Relaxed crystal structures

Li2Ce2Bi3 (R-3m), relaxed in PBE:
{"group": "R-3m", "cell": {"a": 4.659, "c": 33.822}, "sites": [["Bi", "3a", 0, 0, 0], ["Ce", "6c", 0, 0, 0.39], ["Bi", "6c", 0, 0, 0.2254], ["Li", "6c", 0, 0, 0.1382]]}

CeYBi (I4/mmm), relaxed in PBE:
{"group": "I4/mmm", "cell": {"a": 4.433, "c": 17.813}, "sites": [["Ce", "4c", 0, 0.5, 0], ["Y", "4e", 0, 0, 0.322], ["Bi", "4e", 0, 0, 0.1425]]}
